Relaxed structures: Fd-3m YNi2(110) on Imma SiB3(010)

3 cells of YNi2(110) on 2 of SiB3(010), with [1-1-2] along [100]; the film is strained by +0.8% and −4.0% in the plane and +1.7% along its normal. The learned potential PET-MAD placed the film on the substrate, for up to three pairs of terminations. DFT then relaxed up to 6 Å on each side of the interface, with the rest of the substrate held and the rest of the film rigid, and the same atoms of each slab alone.

The interface (192 B, 60 Ni, 64 Si and 30 Y atoms), relaxed in r2SCAN+rVV10:
346
Lattice="0 8.3524 0 -12.3993 0 0 0 0 51.2" pbc="T T F"
Si -6.38 2.188 6.718
Si -0.181 2.188 6.718
Si -8.672 2.213 7.123
Si -2.472 2.213 7.123
Si -6.202 0.407 8.113
Si -0.002 0.407 8.113
Si -9.319 4.143 8.072
Si -3.119 4.143 8.072
B -9.257 0.926 8.606
B -3.057 0.926 8.606
B -6.242 3.218 8.601
B -0.043 3.218 8.601
B -9.27 7.538 8.738
B -3.07 7.538 8.738
B -6.247 4.951 8.771
B -0.047 4.951 8.771
B -10.704 0.028 9.076
B -4.505 0.028 9.076
B -11.004 4.169 9.082
B -4.804 4.169 9.082
B -7.66 4.168 9.184
B -1.46 4.168 9.184
B -7.855 8.35 9.182
B -1.655 8.35 9.182
B -10.263 1.465 10.026
B -4.063 1.465 10.026
B -11.429 2.712 10.024
B -5.229 2.712 10.024
B -11.456 5.649 9.994
B -5.256 5.649 9.994
B -10.282 6.888 9.983
B -4.083 6.888 9.983
B -8.329 1.456 10.087
B -2.129 1.456 10.087
B -7.17 2.706 10.103
B -0.97 2.706 10.103
B -7.161 5.648 10.059
B -0.961 5.648 10.059
B -8.34 6.876 10.05
B -2.141 6.876 10.05
B -10.971 4.192 10.901
B -4.771 4.192 10.901
B -10.735 8.346 10.894
B -4.536 8.346 10.894
B -7.587 4.184 10.989
B -1.388 4.184 10.989
B -7.924 8.328 10.984
B -1.724 8.328 10.984
B -9.332 0.897 11.448
B -3.132 0.897 11.448
B -12.37 3.274 11.448
B -6.17 3.274 11.448
B -12.374 5.107 11.45
B -6.175 5.107 11.45
B -9.339 7.417 11.438
B -3.14 7.417 11.438
Si -9.285 4.177 11.98
Si -3.085 4.177 11.98
Si -6.223 8.349 11.976
Si -0.023 8.349 11.976
Si -9.693 1.936 13.163
Si -3.494 1.936 13.163
Si -12.005 2.24 13.163
Si -5.806 2.24 13.163
Si -12.005 6.112 13.163
Si -5.806 6.112 13.163
Si -9.693 6.417 13.163
Si -3.494 6.417 13.163
Si -6.215 0 14.359
Si -0.016 0 14.359
Si -9.284 4.176 14.359
Si -3.084 4.176 14.359
B -9.315 0.926 14.884
B -3.116 0.926 14.884
B -12.383 3.25 14.884
B -6.184 3.25 14.884
B -12.383 5.103 14.884
B -6.184 5.103 14.884
B -9.315 7.426 14.884
B -3.116 7.426 14.884
B -10.718 0 15.43
B -7.912 0 15.364
B -4.519 0 15.43
B -1.712 0 15.364
B -10.98 4.176 15.43
B -7.587 4.176 15.364
B -4.781 4.176 15.43
B -1.388 4.176 15.364
B -10.262 1.463 16.319
B -8.337 1.463 16.279
B -4.062 1.463 16.319
B -2.137 1.463 16.279
B -11.437 2.713 16.319
B -7.162 2.713 16.279
B -5.237 2.713 16.319
B -0.963 2.713 16.279
B -11.437 5.639 16.319
B -7.162 5.639 16.279
B -5.237 5.639 16.319
B -0.963 5.639 16.279
B -10.262 6.89 16.319
B -8.337 6.89 16.279
B -4.062 6.89 16.319
B -2.137 6.89 16.279
B -10.687 0 17.233
B -7.881 0 17.168
B -4.488 0 17.233
B -1.681 0 17.168
B -11.011 4.176 17.233
B -7.619 4.176 17.168
B -4.812 4.176 17.233
B -1.419 4.176 17.168
B -9.284 0.926 17.713
B -3.084 0.926 17.713
B -6.215 3.25 17.713
B -0.016 3.25 17.713
B -6.215 5.103 17.713
B -0.016 5.103 17.713
B -9.284 7.426 17.713
B -3.084 7.426 17.713
Si -12.383 0 18.238
Si -6.184 0 18.238
Si -9.315 4.176 18.238
Si -3.116 4.176 18.238
Si -8.905 1.936 19.434
Si -2.706 1.936 19.434
Si -6.594 2.24 19.434
Si -0.394 2.24 19.434
Si -6.594 6.112 19.434
Si -0.394 6.112 19.434
Si -8.905 6.417 19.434
Si -2.706 6.417 19.434
Si -12.383 0 20.63
Si -6.184 0 20.63
Si -9.315 4.176 20.63
Si -3.116 4.176 20.63
B -9.284 0.926 21.156
B -3.084 0.926 21.156
B -6.215 3.25 21.156
B -0.016 3.25 21.156
B -6.215 5.103 21.156
B -0.016 5.103 21.156
B -9.284 7.426 21.156
B -3.084 7.426 21.156
B -10.687 0 21.636
B -4.488 0 21.636
B -11.011 4.176 21.636
B -4.812 4.176 21.636
B -7.881 0 21.701
B -1.681 0 21.701
B -7.619 4.176 21.701
B -1.419 4.176 21.701
B -10.262 1.463 22.55
B -4.062 1.463 22.55
B -11.437 2.713 22.55
B -5.237 2.713 22.55
B -11.437 5.639 22.55
B -5.237 5.639 22.55
B -10.262 6.89 22.55
B -4.062 6.89 22.55
B -8.337 1.463 22.59
B -2.137 1.463 22.59
B -7.162 2.713 22.59
B -0.963 2.713 22.59
B -7.162 5.639 22.59
B -0.963 5.639 22.59
B -8.337 6.89 22.59
B -2.137 6.89 22.59
B -10.718 0 23.439
B -4.519 0 23.439
B -10.98 4.176 23.439
B -4.781 4.176 23.439
B -7.912 0 23.504
B -1.712 0 23.504
B -7.587 4.176 23.504
B -1.388 4.176 23.504
B -9.315 0.926 23.984
B -3.116 0.926 23.984
B -12.383 3.25 23.984
B -6.184 3.25 23.984
B -12.383 5.103 23.984
B -6.184 5.103 23.984
B -9.315 7.426 23.984
B -3.116 7.426 23.984
Si -6.215 0 24.509
Si -0.016 0 24.509
Si -9.284 4.176 24.509
Si -3.084 4.176 24.509
Si -9.693 1.936 25.705
Si -3.494 1.936 25.705
Si -12.005 2.24 25.705
Si -5.806 2.24 25.705
Si -12.005 6.112 25.705
Si -5.806 6.112 25.705
Si -9.693 6.417 25.705
Si -3.494 6.417 25.705
Si -9.271 4.281 26.923
Si -3.104 4.258 26.886
Si -6.262 8.24 26.918
Si -0.013 8.277 26.891
B -3.135 0.791 27.275
B -12.37 3.38 27.298
B -9.312 0.809 27.377
B -6.221 3.361 27.363
B -12.382 5.204 27.494
B -3.131 7.33 27.487
B -6.206 5.205 27.578
B -9.331 7.326 27.571
B -1.395 4.242 27.846
B -4.549 8.286 27.921
B -1.72 8.298 27.853
B -10.971 4.25 27.96
B -7.614 4.248 27.989
B -4.79 4.243 27.972
B -10.741 8.306 27.998
B -7.922 8.268 28.013
B -2.153 1.489 28.534
B -4.088 1.47 28.58
B -11.429 2.722 28.639
B -5.241 2.691 28.639
B -0.969 2.709 28.553
B -10.269 1.487 28.694
B -8.366 1.461 28.706
B -7.194 2.686 28.674
B -1.011 5.599 28.943
B -2.128 6.951 28.945
B -11.445 5.598 29.028
B -4.101 6.941 29.01
B -7.178 5.589 29.129
B -5.218 5.588 29.099
B -10.333 6.937 29.068
B -8.36 6.908 29.107
B -1.679 0.227 29.644
B -1.464 3.987 29.63
B -4.534 0.207 29.715
B -4.744 3.968 29.746
B -10.784 0.216 29.799
B -10.997 3.993 29.784
B -7.649 3.973 29.801
B -7.933 0.173 29.869
B -3.104 1.223 29.971
B -0.045 3.004 30.019
B -6.192 2.995 30.088
B -9.348 1.22 30.165
B -0.087 4.866 30.295
B -3.087 7.719 30.26
B -9.415 7.614 30.445
B -6.155 4.716 30.466
Si -0.09 0.935 30.72
Si -3.043 3.317 30.692
Si -6.135 0.891 30.783
Si -9.318 3.375 30.915
Si -0.309 6.229 31.811
Si -2.993 6.458 31.799
Ni -6.103 2.907 32.091
Si -10.081 6.372 32.275
Y -2.731 0.921 32.394
Y -0.28 3.369 32.512
Y -8.574 0.645 32.571
Y -7.229 5.572 32.804
Ni -9.883 4.225 33.079
Si -5.748 1.008 33.294
Y -3.947 4.331 33.297
Y -11.776 0.16 33.47
Ni -8.023 2.93 33.505
Ni -1.661 6.751 33.546
Ni -4.245 7.386 33.468
Ni -11.822 5.631 33.751
Ni -9.741 6.499 34.536
Ni -10.056 2.093 34.643
Ni -5.972 3.259 34.627
Ni -6.165 7.566 34.691
Ni -1.596 4.738 34.843
Ni -1.686 0.498 34.885
Y -7.527 1.262 35.809
Y -4.262 1.342 35.77
Y -11.588 3.893 35.787
Y -8.46 4.273 35.77
Ni -5.905 5.431 35.8
Y -3.386 6.71 35.819
Ni -1.778 2.634 35.892
Ni -10.021 8.329 35.944
Ni -12.115 1.269 36.025
Ni -3.823 4.029 36.019
Ni -7.957 6.908 36.039
Y -0.189 6.832 36.057
Ni -10 2.025 37.216
Ni -5.92 3.356 37.179
Ni -10.049 6.162 37.187
Ni -5.875 7.549 37.204
Ni -1.791 0.59 37.284
Ni -1.774 4.726 37.263
Ni -5.893 1.293 38.481
Ni -7.965 2.683 38.481
Y -3.304 2.665 38.481
Y -0.224 2.703 38.482
Ni -10.027 4.077 38.481
Y -7.438 5.449 38.481
Ni -12.098 5.467 38.481
Y -4.357 5.487 38.482
Ni -1.76 6.861 38.481
Y -11.571 8.233 38.481
Y -8.491 8.271 38.482
Ni -3.831 8.251 38.481
Ni -1.761 0.598 39.729
Ni -10.034 1.989 39.73
Ni -5.894 3.382 39.729
Ni -1.768 4.773 39.73
Ni -10.027 6.166 39.729
Ni -5.901 7.557 39.73
Y -7.461 1.238 41.027
Ni -12.098 1.294 41.039
Y -4.332 1.347 41.027
Ni -1.764 2.686 41.01
Y -11.595 4.022 41.027
Y -8.465 4.131 41.027
Ni -3.832 4.078 41.039
Ni -5.897 5.47 41.01
Y -3.328 6.806 41.027
Ni -7.965 6.863 41.039
Y -0.199 6.915 41.027
Ni -10.031 8.254 41.01
Ni -1.731 0.661 42.233
Ni -10.065 1.926 42.234
Ni -5.864 3.445 42.233
Ni -1.799 4.71 42.234
Ni -9.997 6.23 42.233
Ni -5.932 7.494 42.234
Ni -5.898 1.293 43.356
Ni -7.964 2.685 43.359
Ni -10.031 4.077 43.356
Ni -12.098 5.469 43.359
Ni -1.765 6.861 43.356
Ni -3.831 8.254 43.359
Y -8.393 0.035 43.917
Y -3.4 2.55 43.915
Y -0.127 2.819 43.917
Y -7.533 5.334 43.915
Y -4.26 5.603 43.917
Y -11.666 8.118 43.915
Ni -1.791 0.552 44.544
Ni -10.002 2.036 44.547
Ni -5.924 3.336 44.544
Ni -1.736 4.82 44.547
Ni -10.057 6.12 44.544
Ni -5.869 7.604 44.547

The strained slab of Fd-3m YNi2(110) alone (60 Ni and 30 Y atoms), relaxed in r2SCAN+rVV10:
90
Lattice="0 8.3524 0 -12.3993 0 0 0 0 25.6" pbc="T T F"
Y -3.98 7.998 6.974
Y -11.805 7.842 7.328
Y -3.639 3.439 7.461
Y -7.191 5.362 7.495
Y -8.486 0.131 7.566
Y -0.228 2.677 7.608
Ni -5.944 1.444 7.84
Ni -10.024 4.103 7.853
Ni -12.12 5.342 7.937
Ni -1.797 6.69 7.863
Ni -8.007 2.745 7.963
Ni -4.632 5.627 8.266
Ni -1.802 0.597 8.826
Ni -10.002 6.258 8.815
Ni -10.142 1.962 8.862
Ni -5.976 7.602 8.92
Ni -5.907 3.492 8.981
Ni -1.791 4.702 9.002
Ni -12.151 1.293 10.114
Y -4.292 1.412 10.056
Ni -8.01 6.929 10.125
Ni -10.076 8.284 10.107
Ni -1.794 2.67 10.151
Y -11.604 4.045 10.236
Ni -3.872 4.13 10.22
Y -8.531 4.199 10.18
Ni -5.985 5.533 10.236
Y -3.354 6.852 10.169
Y -0.228 6.936 10.205
Y -7.455 1.322 10.268
Ni -1.803 0.612 11.459
Ni -10.084 1.985 11.457
Ni -5.933 3.421 11.499
Ni -1.812 4.78 11.494
Ni -10.065 6.222 11.456
Ni -5.929 7.606 11.476
Ni -5.939 1.313 12.745
Ni -8.01 2.704 12.745
Y -3.35 2.686 12.745
Y -0.27 2.724 12.745
Ni -10.072 4.098 12.745
Ni -12.143 5.488 12.745
Y -7.483 5.47 12.745
Y -4.403 5.508 12.745
Ni -1.806 6.882 12.745
Y -11.616 8.254 12.745
Y -8.536 8.292 12.745
Ni -3.877 8.272 12.745
Ni -1.807 0.619 13.993
Ni -10.08 2.01 13.994
Ni -5.94 3.403 13.993
Ni -1.814 4.794 13.994
Ni -10.073 6.187 13.993
Ni -5.947 7.578 13.994
Ni -12.144 1.315 15.303
Y -7.507 1.259 15.291
Y -4.378 1.368 15.291
Ni -1.81 2.707 15.274
Y -11.64 4.043 15.291
Ni -3.878 4.099 15.303
Y -8.511 4.152 15.291
Ni -5.943 5.491 15.274
Y -3.374 6.827 15.291
Ni -8.011 6.883 15.303
Y -0.244 6.936 15.291
Ni -10.076 8.275 15.274
Ni -1.776 0.682 16.497
Ni -10.111 1.947 16.498
Ni -5.909 3.466 16.497
Ni -1.844 4.731 16.498
Ni -10.042 6.25 16.497
Ni -5.978 7.515 16.498
Ni -5.944 1.313 17.619
Ni -8.01 2.706 17.622
Ni -10.077 4.098 17.619
Ni -12.143 5.49 17.622
Ni -1.81 6.882 17.619
Ni -3.877 8.274 17.622
Y -8.438 0.056 18.18
Y -3.446 2.571 18.179
Y -0.172 2.84 18.18
Y -7.579 5.355 18.179
Y -4.305 5.624 18.18
Y -11.712 8.139 18.179
Ni -1.837 0.573 18.808
Ni -10.048 2.057 18.81
Ni -5.97 3.357 18.808
Ni -1.782 4.841 18.81
Ni -10.103 6.141 18.808
Ni -5.915 7.625 18.81
